Relaxed crystal structures

Nb4BN2 (Cmcm), relaxed in r2SCAN:
{"group": "Cmcm", "cell": {"a": 3.181, "b": 10.219, "c": 10.529}, "sites": [["Nb", "4a", 0, 0, 0], ["Nb", "4c", 0, 0.4466, 0.25], ["Nb", "8f", 0, 0.2755, 0.6186], ["B", "4c", 0, 0.1074, 0.25], ["N", "8f", 0, 0.3655, 0.0667]]}

Nb5B2N2 (Cmmm), relaxed in r2SCAN:
{"group": "Cmmm", "cell": {"a": 3.075, "b": 22.576, "c": 3.139}, "sites": [["Nb", "2a", 0, 0, 0], ["Nb", "4i", 0, 0.1914, 0], ["Nb", "4j", 0, 0.4001, 0.5], ["B", "4j", 0, 0.2705, 0.5], ["N", "4i", 0, 0.096, 0]]}

Ta5BN2 (R-3m), relaxed in r2SCAN:
{"group": "R-3m", "cell": {"a": 3.08, "c": 75.476}, "sites": [["Ta", "6c", 0, 0, 0.0212], ["Ta", "6c", 0, 0, 0.2802], ["Ta", "6c", 0, 0, 0.0862], ["Ta", "6c", 0, 0, 0.2157], ["Ta", "6c", 0, 0, 0.1509], ["B", "6c", 0, 0, 0.3337], ["N", "6c", 0, 0, 0.403], ["N", "6c", 0, 0, 0.4676]]}

Pt48B25N20 (P-4), relaxed in r2SCAN:
{"group": "P-4", "cell": {"a": 5.619, "c": 32.54}, "sites": [["B", "1a", 0, 0, 0], ["B", "4h", 0.1994, 0.4003, -0.0002], ["N", "2g", 0, 0.5, 0.0278], ["N", "4h", 0.1992, 0.9012, 0.028], ["N", "4h", 0.3988, 0.3007, 0.0279], ["B", "2f", 0.5, 0.5, 0.0558], ["B", "4h", 0.2982, 0.1022, 0.0559], ["B", "4h", 0.0994, 0.7009, 0.0557], ["N", "2g", 0, 0.5, 0.9167], ["N", "4h", 0.0979, 0.2034, 0.0846], ["N", "4h", 0.3017, 0.6037, 0.0838], ["B", "2e", 0, 0, 0.1139], ["B", "4h", 0.3809, 0.8148, 0.1109], ["B", "4h", 0.8014, 0.5934, 0.1106], ["Pt", "4h", 0.2519, 0.9514, 0.1631], ["Pt", "4h", 0.752, 0.5375, 0.1694], ["Pt", "4h", -0.0021, 0.2452, 0.2306], ["Pt", "4h", 0.5006, 0.2454, 0.2304], ["Pt", "4h", 0.2495, -0.0014, 0.291], ["Pt", "4h", 0.2498, 0.4992, 0.2908], ["Pt", "4h", 0.0001, 0.2501, 0.3507], ["Pt", "4h", 0.4999, 0.2502, 0.3504], ["Pt", "4h", 0.2504, -0.0007, 0.4101], ["Pt", "4h", 0.2501, 0.4993, 0.4102], ["Pt", "4h", 0.0002, 0.2499, 0.47], ["Pt", "4h", 0.5001, 0.2501, 0.47]]}

Pt16B15N10 (P-4), no spin, relaxed in r2SCAN:
{"group": "P-4", "cell": {"a": 5.59, "c": 13.386}, "sites": [["B", "1c", 0.5, 0.5, 0], ["B", "4h", 0.297, 0.1017, 0.0007], ["N", "2g", 0, 0.5, 0.9328], ["N", "4h", 0.0964, 0.2023, 0.0701], ["N", "4h", 0.3023, 0.6047, 0.0679], ["B", "2e", 0, 0, 0.1415], ["B", "4h", 0.3824, 0.8139, 0.1344], ["B", "4h", 0.8038, 0.5923, 0.133], ["Pt", "4h", 0.2513, 0.9505, 0.2616], ["Pt", "4h", 0.7502, 0.5398, 0.2762], ["Pt", "4h", 0.999, 0.2455, 0.4258], ["Pt", "4h", 0.5013, 0.2456, 0.4256]]}

PaBN (Cmcm), relaxed in r2SCAN:
{"group": "Cmcm", "cell": {"a": 3.679, "b": 11.839, "c": 3.334}, "sites": [["Pa", "4c", 0, 0.1351, 0.25], ["B", "4c", 0, 0.4656, 0.25], ["N", "4c", 0, 0.3372, 0.25]]}

NpBN (Cmcm), relaxed in r2SCAN:
{"group": "Cmcm", "cell": {"a": 3.678, "b": 12.043, "c": 3.321}, "sites": [["Np", "4c", 0, 0.1409, 0.25], ["B", "4c", 0, 0.465, 0.25], ["N", "4c", 0, 0.34, 0.25]]}

NpBN (Cmcm), no spin, relaxed in r2SCAN:
{"group": "Cmcm", "cell": {"a": 3.54, "b": 11.686, "c": 3.222}, "sites": [["Np", "4c", 0, 0.1376, 0.25], ["B", "4c", 0, 0.4653, 0.25], ["N", "4c", 0, 0.3371, 0.25]]}

Nb3N (P6322), relaxed in r2SCAN:
{"group": "P6_322", "cell": {"a": 5.285, "c": 4.962}, "sites": [["Nb", "6g", 0.341, 0, 0], ["N", "2c", "1/3", "2/3", 0.25]]}

Zr3N (P6322), relaxed in r2SCAN:
{"group": "P6_322", "cell": {"a": 5.663, "c": 5.274}, "sites": [["Zr", "6g", 0.3493, 0, 0], ["N", "2c", "1/3", "2/3", 0.25]]}

Nb33B6N14 (P321), relaxed in r2SCAN:
{"group": "P321", "cell": {"a": 5.327, "c": 28.035}, "sites": [["Nb", "3e", 0.3396, 0, 0], ["Nb", "6g", 0.6666, 0.0011, 0.0878], ["Nb", "6g", 0.3334, 0.0005, 0.1767], ["Nb", "6g", 0.6672, 0.0005, 0.2644], ["Nb", "6g", 0.3337, 0.0021, 0.3535], ["Nb", "6g", 0.6598, -0.009, 0.4422], ["B", "3f", 0.3353, 0, 0.5], ["B", "1b", 0, 0, 0.5], ["B", "2d", "1/3", "2/3", 0.5031], ["N", "2d", "1/3", "2/3", 0.0446], ["N", "2c", 0, 0, 0.1322], ["N", "2d", "1/3", "2/3", 0.8678], ["N", "2d", "1/3", "2/3", 0.2206], ["N", "2c", 0, 0, 0.3089], ["N", "2d", "1/3", "2/3", 0.6913], ["N", "2d", "1/3", "2/3", 0.3948]]}

Nb13B2N5 (P3), relaxed in r2SCAN:
{"group": "P3", "cell": {"a": 5.313, "c": 33.03}, "sites": [["Nb", "3d", 0.3334, 0.0005, 0.0494], ["Nb", "3d", 0.6666, -0.0051, 0.1242], ["Nb", "3d", 0.3326, -0.0006, 0.1999], ["Nb", "3d", 0.6666, -0.0008, 0.2745], ["Nb", "3d", 0.3333, -0.0012, 0.3502], ["Nb", "3d", 0.6611, -0.0003, 0.425], ["Nb", "3d", 0.3346, 0.0012, 0.4997], ["Nb", "3d", 0.6668, 0.0001, 0.5754], ["Nb", "3d", 0.3332, 0.0005, 0.6499], ["Nb", "3d", 0.6679, 0.0012, 0.7259], ["Nb", "3d", 0.3332, 0.0007, 0.8004], ["Nb", "3d", 0.6714, 0.0047, 0.8762], ["Nb", "3d", 0.333, -0.0005, 0.9511], ["B", "3d", 0.6669, 0, 0.0002], ["B", "1a", 0, 0, 0.0002], ["B", "1b", "1/3", "2/3", 0.0005], ["B", "1c", "2/3", "1/3", 0], ["N", "1a", 0, 0, 0.162], ["N", "1b", "1/3", "2/3", 0.1621], ["N", "1c", "2/3", "1/3", 0.2371], ["N", "1a", 0, 0, 0.3124], ["N", "1b", "1/3", "2/3", 0.3124], ["N", "1c", "2/3", "1/3", 0.387], ["N", "1b", "1/3", "2/3", 0.4629], ["N", "1a", 0, 0, 0.5375], ["N", "1c", "2/3", "1/3", 0.5376], ["N", "1b", "1/3", "2/3", 0.6127], ["N", "1a", 0, 0, 0.6879], ["N", "1c", "2/3", "1/3", 0.6878], ["N", "1b", "1/3", "2/3", 0.7632], ["N", "1a", 0, 0, 0.8384], ["N", "1c", "2/3", "1/3", 0.8383]]}

Nb11B2N5 (Pmn21), relaxed in PBEsol:
{"group": "Pmn2_1", "cell": {"a": 3.035, "b": 27.69, "c": 5.369}, "sites": [["Nb", "2a", 0, 0.0012, 0.3365], ["Nb", "2a", 0, 0.0868, 0.6598], ["Nb", "2a", 0, 0.1769, 0.3356], ["Nb", "2a", 0, 0.2627, 0.6608], ["Nb", "2a", 0, 0.3527, 0.3378], ["Nb", "2a", 0, 0.4404, 0.6686], ["Nb", "2a", 0, 0.9109, 0.6592], ["Nb", "2a", 0, 0.8253, 0.336], ["Nb", "2a", 0, 0.7351, 0.6607], ["Nb", "2a", 0, 0.6492, 0.3333], ["Nb", "2a", 0, 0.5576, 0.6571], ["B", "2a", 0, 0.5027, -0.0044], ["B", "2a", 0, 0.5009, 0.3289], ["N", "2a", 0, 0.044, -0.0024], ["N", "2a", 0, 0.2199, -0.0016], ["N", "2a", 0, 0.394, 0.0015], ["N", "2a", 0, 0.8681, -0.0022], ["N", "2a", 0, 0.6925, -0.0009]]}

Nb12B2N5 (Cm), no spin, relaxed in r2SCAN:
{"group": "Cm", "cell": {"a": 5.302, "b": 9.248, "c": 30.63, "beta": 94.78}, "sites": [["Nb", "2a", 0.692, 0, 0.0531], ["Nb", "4b", 0.6813, 0.3362, 0.0532], ["Nb", "2a", 0.3903, 0, 0.1347], ["Nb", "4b", 0.3873, 0.3328, 0.1345], ["Nb", "2a", 0.7609, 0, 0.2163], ["Nb", "4b", 0.761, 0.3332, 0.2164], ["Nb", "2a", 0.4656, 0, 0.2972], ["Nb", "4b", 0.4653, 0.3333, 0.2971], ["Nb", "2a", 0.8379, 0, 0.3789], ["Nb", "4b", 0.8383, 0.3333, 0.379], ["Nb", "2a", 0.5423, 0, 0.4599], ["Nb", "4b", 0.5419, 0.3332, 0.4597], ["Nb", "2a", 0.9148, 0, 0.5416], ["Nb", "4b", 0.9149, 0.3332, 0.5417], ["Nb", "2a", 0.6198, 0, 0.6225], ["Nb", "4b", 0.6197, 0.3333, 0.6224], ["Nb", "2a", -0.0087, 0, 0.7041], ["Nb", "4b", -0.0071, 0.3335, 0.7043], ["Nb", "2a", 0.6937, 0, 0.7854], ["Nb", "4b", 0.6938, 0.3332, 0.7846], ["Nb", "2a", 0.0768, 0, 0.8668], ["Nb", "4b", 0.0731, 0.3305, 0.8667], ["Nb", "2a", 0.63, 0, 0.9461], ["Nb", "4b", 0.6373, 0.3324, 0.9465], ["B", "2a", -0.0067, 0, 0.9977], ["B", "4b", -0.0052, 0.3331, 0.0006], ["B", "2a", 0.3228, 0, -0.0006], ["B", "4b", 0.3263, 0.3343, -0.0009], ["N", "2a", 0.0381, 0, 0.0963], ["N", "4b", 0.0749, 0.3332, 0.1757], ["N", "2a", 0.1132, 0, 0.2567], ["N", "4b", 0.1518, 0.3329, 0.3381], ["N", "2a", 0.1901, 0, 0.4194], ["N", "4b", 0.2286, 0.3331, 0.5007], ["N", "2a", 0.2674, 0, 0.582], ["N", "4b", 0.3061, 0.3329, 0.6633], ["N", "2a", 0.344, 0, 0.7446], ["N", "4b", 0.3833, 0.333, 0.8254]]}

Ta12B2N5 (Cm), relaxed in r2SCAN:
{"group": "Cm", "cell": {"a": 5.286, "b": 9.209, "c": 30.391, "beta": 94.6}, "sites": [["Ta", "2a", 0.692, 0, 0.0531], ["Ta", "4b", 0.6858, 0.3346, 0.053], ["Ta", "2a", 0.391, 0, 0.1337], ["Ta", "4b", 0.3887, 0.3329, 0.1337], ["Ta", "2a", 0.7617, 0, 0.2159], ["Ta", "4b", 0.7614, 0.3334, 0.2162], ["Ta", "2a", 0.4623, 0, 0.2965], ["Ta", "4b", 0.4627, 0.3334, 0.2962], ["Ta", "2a", 0.8347, 0, 0.3786], ["Ta", "4b", 0.834, 0.3335, 0.3787], ["Ta", "2a", 0.5358, 0, 0.4589], ["Ta", "4b", 0.5366, 0.3334, 0.4588], ["Ta", "2a", 0.9087, 0, 0.541], ["Ta", "4b", 0.9084, 0.3333, 0.5412], ["Ta", "2a", 0.6095, 0, 0.6216], ["Ta", "4b", 0.6096, 0.3334, 0.6213], ["Ta", "2a", 0.9808, 0, 0.7037], ["Ta", "4b", 0.9811, 0.3335, 0.7037], ["Ta", "2a", 0.6831, 0, 0.7838], ["Ta", "4b", 0.6829, 0.3336, 0.7837], ["Ta", "2a", 0.0663, 0, 0.8663], ["Ta", "4b", 0.0582, 0.3319, 0.8659], ["Ta", "2a", 0.6345, 0, 0.9453], ["Ta", "4b", 0.642, 0.3321, 0.9458], ["B", "2a", 0.9975, 0, 0.9976], ["B", "4b", 0.999, 0.3332, 0.0004], ["B", "2a", 0.3261, 0, 0.9988], ["B", "4b", 0.3306, 0.3347, 0.9986], ["N", "2a", 0.0401, 0, 0.0955], ["N", "4b", 0.0755, 0.3332, 0.1751], ["N", "2a", 0.112, 0, 0.2562], ["N", "4b", 0.1485, 0.333, 0.3375], ["N", "2a", 0.1854, 0, 0.4187], ["N", "4b", 0.2223, 0.333, 0.5], ["N", "2a", 0.259, 0, 0.5813], ["N", "4b", 0.2955, 0.333, 0.6625], ["N", "2a", 0.3326, 0, 0.7438], ["N", "4b", 0.3701, 0.3334, 0.8246]]}

Nb33B6N14 (P321), relaxed in PBEsol:
{"group": "P321", "cell": {"a": 5.292, "c": 27.854}, "sites": [["Nb", "3e", 0.3392, 0, 0], ["Nb", "6g", 0.6664, 0.0009, 0.0879], ["Nb", "6g", 0.3332, 0.0003, 0.1766], ["Nb", "6g", 0.6669, 0.0003, 0.2645], ["Nb", "6g", 0.3337, 0.0021, 0.3533], ["Nb", "6g", 0.6595, -0.0092, 0.442], ["B", "3f", 0.335, 0, 0.5], ["B", "1b", 0, 0, 0.5], ["B", "2d", "1/3", "2/3", 0.503], ["N", "2d", "1/3", "2/3", 0.0446], ["N", "2c", 0, 0, 0.1321], ["N", "2d", "1/3", "2/3", 0.8678], ["N", "2d", "1/3", "2/3", 0.2205], ["N", "2c", 0, 0, 0.3088], ["N", "2d", "1/3", "2/3", 0.6914], ["N", "2d", "1/3", "2/3", 0.3948]]}
